Relaxed structures from a DFT study of these cases, among others:
- the reaction AlI* + F* + HI(g) → AlI2* + HF(g) at the added Al atom (originally bonded to 5 F) on α-AlF3(01-12) with one added AlF3 unit
- the reaction AlI2* + F* → AlFI2(g) at the added Al atom (originally bonded to 5 F) on α-AlF3(01-12) with one added AlF3 unit
- the reaction Al* + 3 F* → AlF3(g) at the added Al atom (originally bonded to 5 F) on α-AlF3(01-12) with one added AlF3 unit
- the reaction Al* + 3 F* + 2 HI(g) → AlFI2(g) + 2 HF(g) at the added Al atom (originally bonded to 5 F) on α-AlF3(01-12) with one added AlF3 unit
- the etch reaction AlF3(s) + 2 HI(g) → AlFI2(g) + 2 HF(g) of bulk AlF3 (R-3c)
- gaseous AlFI2
- the reaction AlI* + F* + SiI4(g) → AlI2* + SiFI3(g) at the added Al atom (originally bonded to 5 F) on α-AlF3(01-12) with one added AlF3 unit
- the reaction Al* + 3 F* + 2 SiI4(g) → AlFI2(g) + 2 SiFI3(g) at the added Al atom (originally bonded to 5 F) on α-AlF3(01-12) with one added AlF3 unit

They can include metastable forms and reference structures, such as a clean host or a free molecule. Learned potentials proposed many of the starting structures, and made any amorphous part.

A slab (Al49F145I2), relaxed in r2SCAN+rVV10 with the first 56 atoms held:
196
Lattice="13.872 0 0 0.5614 13.8607 0 0 0 32.5" pbc="T T F"
F 6.68 0.451 6
F 13.616 0.451 6.001
F 3.353 3.916 6
F 10.285 3.914 6.001
F 6.958 7.379 6.001
F 13.898 7.383 6
F 3.633 10.847 6
F 10.57 10.849 6.001
F 1.965 0.369 7.363
F 8.901 0.369 7.363
F 3.991 1.794 7.396
F 10.927 1.794 7.397
F 5.574 3.834 7.363
F 12.509 3.834 7.362
F 0.663 5.26 7.395
F 7.6 5.259 7.396
F 2.246 7.3 7.363
F 9.181 7.299 7.362
F 4.272 8.725 7.396
F 11.207 8.725 7.395
F 5.854 10.765 7.363
F 12.791 10.765 7.363
F 0.944 12.19 7.396
F 7.88 12.19 7.396
Al 0.153 0.141 7.579
Al 7.089 0.141 7.579
Al 3.762 3.606 7.579
Al 10.697 3.606 7.58
Al 0.434 7.072 7.579
Al 7.37 7.071 7.579
Al 4.042 10.536 7.579
Al 10.978 10.537 7.579
Al 3.605 0.18 7.966
Al 10.541 0.18 7.967
Al 0.277 3.646 7.966
Al 7.214 3.645 7.967
Al 3.886 7.111 7.966
Al 10.822 7.111 7.965
Al 0.559 10.576 7.966
Al 7.494 10.576 7.966
F 6.93 1.913 8.076
F 13.866 1.913 8.076
F 2.002 3.298 8.083
F 8.938 3.297 8.086
F 3.603 5.378 8.076
F 10.539 5.378 8.075
F 5.611 6.763 8.085
F 12.546 6.763 8.082
F 7.211 8.843 8.075
F 14.147 8.843 8.077
F 2.283 10.227 8.084
F 9.219 10.228 8.083
F 3.883 12.308 8.076
F 10.819 12.308 8.077
F 5.891 13.693 8.084
F 12.827 13.693 8.084
F 11.076 3.336 9.422
F 0.808 6.811 9.423
F 7.744 6.808 9.421
F 4.415 10.275 9.428
F 11.36 10.263 9.424
F 1.078 13.739 9.421
F 8.011 13.747 9.442
F 4.125 3.362 9.451
F 3.323 0.618 9.609
F 10.265 0.605 9.618
F 6.887 4.046 9.611
F 13.837 4.077 9.613
F 3.572 7.532 9.617
F 10.5 7.529 9.614
F 7.185 10.966 9.621
F 14.122 11.006 9.617
F 9.062 4.057 10.846
F 12.412 0.617 10.927
F 0.663 2.026 10.88
F 7.614 2.003 10.946
F 2.123 4.078 10.917
F 4.27 5.49 10.923
F 11.201 5.471 10.892
F 5.731 7.546 10.888
F 12.661 7.528 10.867
F 7.881 8.921 10.92
F 0.946 8.956 10.881
F 2.412 11.012 10.896
F 9.351 10.967 10.883
F 4.573 12.413 10.876
F 11.53 12.398 10.882
F 5.469 0.588 10.982
Al 0.283 0.283 11.143
Al 10.804 3.73 11.14
Al 0.541 7.218 11.139
Al 7.477 7.191 11.142
Al 11.104 10.665 11.141
Al 7.237 0.243 11.188
Al 3.877 3.749 11.199
Al 4.165 10.682 11.15
Al 3.737 0.282 11.336
Al 7.347 3.741 11.331
Al 0.404 3.758 11.348
Al 10.951 7.201 11.347
Al 10.699 0.267 11.359
Al 4.011 7.224 11.355
Al 7.635 10.649 11.363
Al 0.698 10.685 11.353
F 2.548 13.791 11.542
F 3.477 2.036 11.609
F 10.421 2.031 11.621
F 5.608 3.406 11.625
F 12.518 3.423 11.605
F 7.076 5.502 11.566
F 14.018 5.523 11.609
F 2.254 6.903 11.616
F 9.198 6.868 11.607
F 3.754 8.992 11.612
F 10.713 8.963 11.62
F 5.875 10.337 11.622
F 12.82 10.342 11.619
F 7.388 12.394 11.604
F 14.308 12.446 11.624
F 9.532 13.755 11.57
F 7.065 0.584 12.917
F 0.11 0.752 12.911
F 3.599 4.18 12.938
F 10.469 4.182 12.89
F 7.173 7.551 12.918
F 14.074 7.698 12.873
F 10.789 11.133 12.877
F 3.875 11.172 12.902
F 7.816 3.649 13.049
F 11.106 0.005 13.079
F 0.746 3.496 13.064
F 11.338 6.912 13.07
F 4.404 6.999 13.068
F 8.017 10.346 13.083
F 1.097 10.407 13.074
F 4.481 13.828 13.078
F 4.22 2.111 14.268
F 5.742 4.22 14.318
F 9.122 0.659 14.431
F 12.61 4.123 14.416
F 0.898 5.648 14.411
F 9.295 7.492 14.374
F 2.353 7.634 14.368
F 4.535 9.118 14.423
F 11.483 9.055 14.385
F 6.024 11.044 14.449
F 12.949 11.029 14.408
F 8.27 12.445 14.418
F 1.28 12.562 14.365
F 11.186 2.148 14.46
Al 10.869 3.868 14.543
Al 0.62 7.381 14.522
Al 11.206 10.794 14.521
Al 0.408 0.425 14.584
Al 7.552 7.327 14.587
Al 4.281 10.856 14.556
Al 7.397 0.317 14.673
F 7.012 2.076 14.742
Al 3.982 3.89 14.664
Al 7.416 3.802 14.843
F 6.224 13.792 14.79
Al 3.97 0.419 14.864
Al 10.848 0.375 14.928
F 2.158 0.642 14.906
Al 0.511 3.895 14.895
F 7.811 5.584 14.873
Al 11.067 7.317 14.893
Al 4.101 7.372 14.895
Al 0.847 10.82 14.898
Al 7.801 10.764 14.926
F 2.274 3.555 15.032
F 12.651 0.055 15.088
F 0.192 2.084 15.112
F 10.737 5.51 15.148
F 3.768 5.609 15.061
F 12.866 7.043 15.112
F 5.902 7.062 15.121
F 9.6 10.426 15.12
F 2.647 10.537 15.114
F 11.078 12.436 15.136
F 9.208 3.535 15.156
F 0.509 9.025 15.152
F 7.474 8.968 15.159
F 4.171 12.503 15.252
F 4.449 3.497 16.346
F 10.645 0.767 16.531
F 4.333 1.07 16.51
F 6.868 3.615 16.548
F 0.218 4.3 16.482
F 10.73 7.748 16.463
F 3.792 7.801 16.474
F 7.499 11.136 16.518
F 0.557 11.302 16.464
Al 5.544 2.387 17.237
I 7.425 0.49 17.386
I 5.01 2.891 19.587

A slab (Al49F145I2), relaxed in r2SCAN+rVV10 with the first 56 atoms held:
196
Lattice="13.872 0 0 0.5614 13.8607 0 0 0 32.5" pbc="T T F"
F 6.68 0.451 6
F 13.616 0.451 6.001
F 3.353 3.916 6
F 10.285 3.914 6.001
F 6.958 7.379 6.001
F 13.898 7.383 6
F 3.633 10.847 6
F 10.57 10.849 6.001
F 1.965 0.369 7.363
F 8.901 0.369 7.363
F 3.991 1.794 7.396
F 10.927 1.794 7.397
F 5.574 3.834 7.363
F 12.509 3.834 7.362
F 0.663 5.26 7.395
F 7.6 5.259 7.396
F 2.246 7.3 7.363
F 9.181 7.299 7.362
F 4.272 8.725 7.396
F 11.207 8.725 7.395
F 5.854 10.765 7.363
F 12.791 10.765 7.363
F 0.944 12.19 7.396
F 7.88 12.19 7.396
Al 0.153 0.141 7.579
Al 7.089 0.141 7.579
Al 3.762 3.606 7.579
Al 10.697 3.606 7.58
Al 0.434 7.072 7.579
Al 7.37 7.071 7.579
Al 4.042 10.536 7.579
Al 10.978 10.537 7.579
Al 3.605 0.18 7.966
Al 10.541 0.18 7.967
Al 0.277 3.646 7.966
Al 7.214 3.645 7.967
Al 3.886 7.111 7.966
Al 10.822 7.111 7.965
Al 0.559 10.576 7.966
Al 7.494 10.576 7.966
F 6.93 1.913 8.076
F 13.866 1.913 8.076
F 2.002 3.298 8.083
F 8.938 3.297 8.086
F 3.603 5.378 8.076
F 10.539 5.378 8.075
F 5.611 6.763 8.085
F 12.546 6.763 8.082
F 7.211 8.843 8.075
F 14.147 8.843 8.077
F 2.283 10.227 8.084
F 9.219 10.228 8.083
F 3.883 12.308 8.076
F 10.819 12.308 8.077
F 5.891 13.693 8.084
F 12.827 13.693 8.084
F 4.141 3.346 9.421
F 11.074 3.342 9.426
F 0.808 6.794 9.42
F 7.749 6.807 9.425
F 4.408 10.278 9.44
F 11.347 10.268 9.42
F 8.039 13.733 9.418
F 1.075 13.751 9.457
F 3.287 0.601 9.609
F 10.246 0.606 9.619
F 6.9 4.071 9.616
F 13.839 4.054 9.621
F 3.574 7.525 9.617
F 10.511 7.535 9.616
F 7.198 10.997 9.618
F 14.113 11.017 9.6
F 5.466 0.605 10.838
F 0.942 8.936 10.841
F 12.398 0.598 10.936
F 0.666 2.01 10.937
F 7.607 2.019 10.882
F 2.126 4.07 10.879
F 9.064 4.067 10.881
F 4.28 5.482 10.889
F 11.21 5.483 10.885
F 5.741 7.527 10.884
F 12.672 7.529 10.889
F 7.903 8.945 10.892
F 2.411 10.983 10.925
F 9.35 11.002 10.904
F 4.564 12.403 10.907
F 11.492 12.411 10.885
Al 7.208 0.277 11.133
Al 3.877 3.743 11.138
Al 10.815 3.742 11.144
Al 0.554 7.2 11.136
Al 7.491 7.209 11.143
Al 11.095 10.672 11.135
Al 0.279 0.27 11.215
Al 4.174 10.663 11.181
Al 3.751 0.284 11.33
Al 0.685 10.665 11.301
Al 10.68 0.282 11.359
Al 0.415 3.741 11.363
Al 7.35 3.746 11.351
Al 4.026 7.207 11.357
Al 10.957 7.21 11.351
Al 7.635 10.676 11.36
F 10.422 2.047 11.62
F 3.488 2.05 11.592
F 5.597 3.422 11.612
F 12.529 3.427 11.619
F 7.102 5.51 11.616
F 14.032 5.51 11.615
F 2.268 6.882 11.614
F 9.207 6.883 11.617
F 3.77 8.957 11.611
F 10.703 8.974 11.617
F 5.899 10.324 11.601
F 12.806 10.335 11.575
F 7.378 12.44 11.613
F 14.313 12.411 11.62
F 2.57 13.797 11.612
F 9.486 13.815 11.603
F 6.913 0.738 12.873
F 3.57 4.209 12.876
F 10.505 4.21 12.883
F 7.184 7.673 12.883
F 14.132 7.679 12.882
F 3.935 11.049 12.925
F 10.845 11.136 12.891
F 4.218 0.085 13.017
F 13.875 0.673 12.966
F 0.967 10.299 13.018
F 11.04 0.005 13.081
F 0.807 3.492 13.08
F 7.739 3.477 13.071
F 4.406 6.946 13.084
F 11.345 6.936 13.073
F 8.02 10.419 13.088
F 2.152 0.718 14.274
F 1.177 12.442 14.283
F 9.048 0.649 14.443
F 11.199 2.147 14.433
F 4.301 2.18 14.44
F 5.727 4.14 14.41
F 12.656 4.112 14.424
F 0.951 5.609 14.418
F 7.889 5.615 14.412
F 9.336 7.576 14.44
F 11.49 9.075 14.383
Al 7.305 0.421 14.528
Al 3.983 3.907 14.526
Al 10.918 3.883 14.531
Al 0.662 7.333 14.528
Al 7.59 7.348 14.531
F 2.396 7.59 14.453
F 4.593 9.063 14.472
Al 11.172 10.801 14.549
F 6.023 11.079 14.474
F 8.168 12.543 14.454
Al 0.45 0.365 14.689
Al 4.289 10.809 14.663
F 12.94 11.009 14.657
Al 3.871 0.437 14.828
Al 0.843 10.741 14.763
Al 10.827 0.398 14.915
Al 0.552 3.846 14.918
Al 7.486 3.871 14.909
Al 4.176 7.339 14.934
Al 11.101 7.327 14.906
F 2.571 10.401 14.911
Al 7.763 10.799 14.939
F 4.006 12.541 14.877
F 5.671 0.09 15.081
F 12.603 0.05 15.084
F 0.237 2.076 15.133
F 7.166 2.072 15.124
F 2.363 3.563 15.108
F 9.288 3.564 15.103
F 3.846 5.544 15.138
F 10.788 5.535 15.141
F 5.973 7.003 15.115
F 12.904 7.023 15.09
F 7.451 8.993 15.136
F 9.563 10.457 15.113
F 11.04 12.448 15.13
F 0.507 8.996 15.175
F 3.571 0.737 16.445
F 1.558 13.69 16.378
F 10.543 0.784 16.508
F 0.263 4.302 16.493
F 7.193 4.289 16.491
F 3.88 7.72 16.527
F 10.852 7.784 16.487
F 0.842 11.237 16.507
F 7.522 11.186 16.541
Al 1.852 12.351 17.481
I 4.108 11.117 17.58
I 0.858 12.84 19.652

A slab (Al49F145I2), relaxed in r2SCAN+rVV10 with the first 56 atoms held:
196
Lattice="13.872 0 0 0.5614 13.8607 0 0 0 32.5" pbc="T T F"
F 6.68 0.451 6
F 13.616 0.451 6.001
F 3.353 3.916 6
F 10.285 3.914 6.001
F 6.958 7.379 6.001
F 13.898 7.383 6
F 3.633 10.847 6
F 10.57 10.849 6.001
F 1.965 0.369 7.363
F 8.901 0.369 7.363
F 3.991 1.794 7.396
F 10.927 1.794 7.397
F 5.574 3.834 7.363
F 12.509 3.834 7.362
F 0.663 5.26 7.395
F 7.6 5.259 7.396
F 2.246 7.3 7.363
F 9.181 7.299 7.362
F 4.272 8.725 7.396
F 11.207 8.725 7.395
F 5.854 10.765 7.363
F 12.791 10.765 7.363
F 0.944 12.19 7.396
F 7.88 12.19 7.396
Al 0.153 0.141 7.579
Al 7.089 0.141 7.579
Al 3.762 3.606 7.579
Al 10.697 3.606 7.58
Al 0.434 7.072 7.579
Al 7.37 7.071 7.579
Al 4.042 10.536 7.579
Al 10.978 10.537 7.579
Al 3.605 0.18 7.966
Al 10.541 0.18 7.967
Al 0.277 3.646 7.966
Al 7.214 3.645 7.967
Al 3.886 7.111 7.966
Al 10.822 7.111 7.965
Al 0.559 10.576 7.966
Al 7.494 10.576 7.966
F 6.93 1.913 8.076
F 13.866 1.913 8.076
F 2.002 3.298 8.083
F 8.938 3.297 8.086
F 3.603 5.378 8.076
F 10.539 5.378 8.075
F 5.611 6.763 8.085
F 12.546 6.763 8.082
F 7.211 8.843 8.075
F 14.147 8.843 8.077
F 2.283 10.227 8.084
F 9.219 10.228 8.083
F 3.883 12.308 8.076
F 10.819 12.308 8.077
F 5.891 13.693 8.084
F 12.827 13.693 8.084
F 4.142 3.344 9.421
F 11.074 3.342 9.426
F 0.808 6.797 9.42
F 7.745 6.805 9.426
F 4.408 10.279 9.44
F 11.347 10.27 9.419
F 8.042 13.732 9.416
F 1.08 13.757 9.458
F 3.273 0.614 9.599
F 10.245 0.606 9.62
F 6.898 4.069 9.616
F 13.841 4.052 9.62
F 3.578 7.519 9.62
F 10.506 7.531 9.615
F 7.189 10.999 9.615
F 14.123 11.007 9.609
F 5.467 0.608 10.818
F 12.401 0.606 10.939
F 0.674 2.013 10.935
F 7.606 2.017 10.885
F 2.131 4.069 10.886
F 9.063 4.065 10.879
F 4.279 5.476 10.906
F 11.208 5.481 10.887
F 5.737 7.521 10.891
F 12.669 7.528 10.883
F 0.943 8.938 10.854
F 7.895 8.943 10.892
F 2.415 10.99 10.922
F 9.34 10.999 10.885
F 4.567 12.409 10.902
F 11.488 12.414 10.883
Al 7.211 0.276 11.128
Al 3.88 3.742 11.136
Al 10.816 3.741 11.145
Al 0.551 7.205 11.137
Al 7.489 7.207 11.144
Al 11.091 10.674 11.136
Al 0.281 0.273 11.217
Al 4.167 10.662 11.181
Al 3.751 0.287 11.294
Al 7.352 3.746 11.349
Al 0.687 10.669 11.334
Al 10.684 0.281 11.361
Al 0.414 3.743 11.363
Al 4.021 7.206 11.363
Al 10.956 7.211 11.353
Al 7.631 10.675 11.355
F 3.495 2.046 11.591
F 10.421 2.046 11.619
F 5.598 3.416 11.612
F 12.53 3.425 11.62
F 7.101 5.506 11.619
F 14.031 5.508 11.607
F 2.267 6.877 11.613
F 9.203 6.881 11.615
F 3.769 8.956 11.617
F 10.698 8.973 11.612
F 5.894 10.327 11.596
F 12.8 10.343 11.583
F 7.374 12.444 11.61
F 14.314 12.425 11.615
F 2.583 13.804 11.62
F 9.484 13.818 11.609
F 6.89 0.737 12.873
F 3.573 4.166 12.894
F 10.5 4.207 12.882
F 7.18 7.668 12.885
F 14.126 7.663 12.876
F 3.943 11.06 12.924
F 10.786 11.135 12.875
F 4.255 0.115 12.992
F 0.028 0.698 12.967
F 1.005 10.332 13.034
F 11.048 0.002 13.08
F 0.807 3.504 13.082
F 7.74 3.471 13.072
F 4.397 6.933 13.091
F 11.338 6.94 13.074
F 7.999 10.422 13.085
F 2.197 0.762 14.301
F 1.228 12.49 14.265
F 9.05 0.644 14.42
F 11.195 2.147 14.419
F 5.72 4.116 14.388
F 12.65 4.112 14.434
F 0.938 5.615 14.43
F 7.878 5.608 14.424
F 9.326 7.57 14.432
F 11.473 9.074 14.413
F 12.918 11.039 14.442
F 8.137 12.55 14.446
Al 7.317 0.42 14.519
Al 3.98 3.926 14.549
Al 10.91 3.879 14.531
Al 7.586 7.348 14.534
Al 0.646 7.351 14.532
F 2.395 7.575 14.469
F 4.591 9.056 14.456
Al 11.181 10.811 14.526
F 6.006 11.077 14.494
F 4.293 2.171 14.631
Al 0.448 0.356 14.692
Al 3.9 0.414 14.734
Al 4.265 10.79 14.665
Al 0.816 10.792 14.844
Al 10.836 0.392 14.915
Al 0.539 3.859 14.917
Al 7.486 3.867 14.904
Al 4.167 7.35 14.941
Al 11.094 7.327 14.916
F 2.572 10.413 14.931
Al 7.76 10.793 14.939
F 4.015 12.559 14.854
F 5.652 0.106 15.107
F 12.609 0.067 15.093
F 0.253 2.081 15.121
F 7.161 2.06 15.123
F 2.36 3.576 15.117
F 9.279 3.554 15.108
F 10.771 5.527 15.134
F 5.968 7.003 15.115
F 12.887 7.009 15.093
F 0.48 8.991 15.133
F 7.446 8.993 15.14
F 9.558 10.475 15.091
F 11.041 12.454 15.135
F 3.858 5.548 15.167
F 0.635 11.235 16.447
F 1.63 13.773 16.38
F 3.527 0.54 16.503
F 10.518 0.818 16.493
F 0.273 4.282 16.505
F 7.154 4.256 16.487
F 3.9 7.744 16.536
F 10.811 7.747 16.5
F 7.537 11.199 16.537
Al 2.952 13.419 17.483
I 4.12 11.13 17.578
I 1.942 0.563 19.659

A slab (Al49F145I2), relaxed in r2SCAN+rVV10 with the first 56 atoms held:
196
Lattice="13.872 0 0 0.5614 13.8607 0 0 0 32.5" pbc="T T F"
F 6.68 0.451 6
F 13.616 0.451 6.001
F 3.353 3.916 6
F 10.285 3.914 6.001
F 6.958 7.379 6.001
F 13.898 7.383 6
F 3.633 10.847 6
F 10.57 10.849 6.001
F 1.965 0.369 7.363
F 8.901 0.369 7.363
F 3.991 1.794 7.396
F 10.927 1.794 7.397
F 5.574 3.834 7.363
F 12.509 3.834 7.362
F 0.663 5.26 7.395
F 7.6 5.259 7.396
F 2.246 7.3 7.363
F 9.181 7.299 7.362
F 4.272 8.725 7.396
F 11.207 8.725 7.395
F 5.854 10.765 7.363
F 12.791 10.765 7.363
F 0.944 12.19 7.396
F 7.88 12.19 7.396
Al 0.153 0.141 7.579
Al 7.089 0.141 7.579
Al 3.762 3.606 7.579
Al 10.697 3.606 7.58
Al 0.434 7.072 7.579
Al 7.37 7.071 7.579
Al 4.042 10.536 7.579
Al 10.978 10.537 7.579
Al 3.605 0.18 7.966
Al 10.541 0.18 7.967
Al 0.277 3.646 7.966
Al 7.214 3.645 7.967
Al 3.886 7.111 7.966
Al 10.822 7.111 7.965
Al 0.559 10.576 7.966
Al 7.494 10.576 7.966
F 6.93 1.913 8.076
F 13.866 1.913 8.076
F 2.002 3.298 8.083
F 8.938 3.297 8.086
F 3.603 5.378 8.076
F 10.539 5.378 8.075
F 5.611 6.763 8.085
F 12.546 6.763 8.082
F 7.211 8.843 8.075
F 14.147 8.843 8.077
F 2.283 10.227 8.084
F 9.219 10.228 8.083
F 3.883 12.308 8.076
F 10.819 12.308 8.077
F 5.891 13.693 8.084
F 12.827 13.693 8.084
F 4.1 3.346 9.448
F 11.04 3.349 9.422
F 0.807 6.819 9.414
F 7.746 6.805 9.426
F 4.416 10.262 9.423
F 11.35 10.269 9.424
F 8.035 13.735 9.422
F 1.078 13.765 9.464
F 3.295 0.613 9.608
F 10.249 0.608 9.619
F 13.898 4.044 9.614
F 6.957 4.067 9.624
F 3.562 7.54 9.609
F 10.504 7.532 9.613
F 7.177 10.994 9.617
F 14.121 10.971 9.623
F 5.472 0.594 10.86
F 12.407 0.599 10.95
F 7.653 2.008 10.902
F 4.273 5.475 10.858
F 11.208 5.484 10.895
F 5.73 7.526 10.862
F 12.661 7.557 10.889
F 0.939 8.926 10.926
F 7.873 8.943 10.898
F 2.403 10.973 10.894
F 9.336 10.994 10.884
F 4.566 12.394 10.851
F 11.494 12.408 10.877
F 0.695 2.01 11.022
F 9.085 4.092 10.977
Al 7.219 0.275 11.141
F 2.132 4.05 11.073
Al 0.54 7.198 11.136
Al 7.475 7.2 11.143
Al 4.155 10.663 11.141
Al 11.09 10.674 11.141
Al 0.287 0.254 11.227
Al 3.916 3.731 11.195
Al 10.822 3.736 11.155
Al 3.758 0.264 11.32
Al 4.015 7.199 11.336
Al 10.946 7.217 11.347
Al 10.681 0.279 11.353
Al 0.385 3.75 11.354
Al 7.37 3.737 11.379
Al 0.688 10.655 11.368
Al 7.623 10.674 11.356
F 12.518 3.359 11.491
F 13.978 5.517 11.521
F 3.517 2.016 11.638
F 10.405 2.041 11.625
F 5.646 3.355 11.554
F 7.086 5.501 11.625
F 2.259 6.864 11.595
F 9.193 6.885 11.61
F 3.767 8.967 11.61
F 10.687 8.978 11.611
F 5.87 10.349 11.621
F 12.802 10.337 11.618
F 7.376 12.438 11.617
F 14.317 12.399 11.622
F 2.586 13.773 11.604
F 9.487 13.796 11.605
F 6.894 0.735 12.889
F 3.854 4.219 12.911
F 10.724 4.191 12.941
F 14.103 7.523 12.92
F 7.155 7.655 12.883
F 3.846 11.147 12.888
F 10.78 11.137 12.88
F 0.053 0.59 12.979
F 4.419 6.958 13.045
F 4.75 13.774 13.025
F 7.737 3.479 13.113
F 0.397 3.735 13.129
F 11.326 6.956 13.066
F 1.067 10.333 13.089
F 8 10.408 13.083
F 11.591 13.846 13.063
F 4.357 2.067 14.275
F 2.349 7.504 14.336
F 2.18 0.621 14.392
F 9.057 0.64 14.408
F 11.273 2.14 14.373
F 9.295 7.591 14.393
F 4.519 9.071 14.401
F 11.452 9.076 14.421
F 5.985 11.035 14.441
F 12.926 11.006 14.438
F 1.259 12.437 14.406
F 8.141 12.541 14.432
Al 7.32 0.417 14.534
F 2.29 3.415 14.491
F 7.878 5.61 14.477
Al 7.554 7.34 14.536
Al 4.246 10.811 14.538
Al 11.179 10.815 14.532
Al 10.971 3.855 14.629
F 5.781 4.093 14.575
Al 0.628 7.304 14.589
Al 0.412 0.297 14.736
Al 4.037 3.824 14.654
Al 3.923 0.388 14.777
Al 10.825 0.389 14.885
F 0.144 2.051 14.918
Al 0.609 3.749 14.94
F 0.892 5.558 14.937
Al 4.12 7.307 14.871
Al 11.042 7.341 14.896
Al 0.824 10.751 14.927
Al 7.755 10.786 14.924
Al 7.525 3.854 14.984
F 3.775 5.541 15.042
F 13.124 13.84 15.021
F 5.678 0.086 15.135
F 9.332 3.51 15.107
F 12.681 4.076 15.147
F 10.745 5.542 15.09
F 5.923 7.015 15.102
F 12.841 7.024 15.097
F 7.427 8.989 15.141
F 2.64 10.474 15.142
F 9.549 10.475 15.102
F 11.025 12.451 15.143
F 7.201 2.041 15.181
F 0.53 8.947 15.167
F 4.147 12.49 15.167
F 3.619 1.02 16.423
F 3.797 3.422 16.391
F 3.768 7.739 16.44
F 10.552 0.865 16.458
F 10.75 7.728 16.488
F 0.504 11.126 16.516
F 7.464 11.21 16.505
F 1.239 3.483 16.631
F 7.364 4.25 16.589
Al 2.604 2.345 17.265
I 0.824 0.302 17.429
I 3.164 2.816 19.613
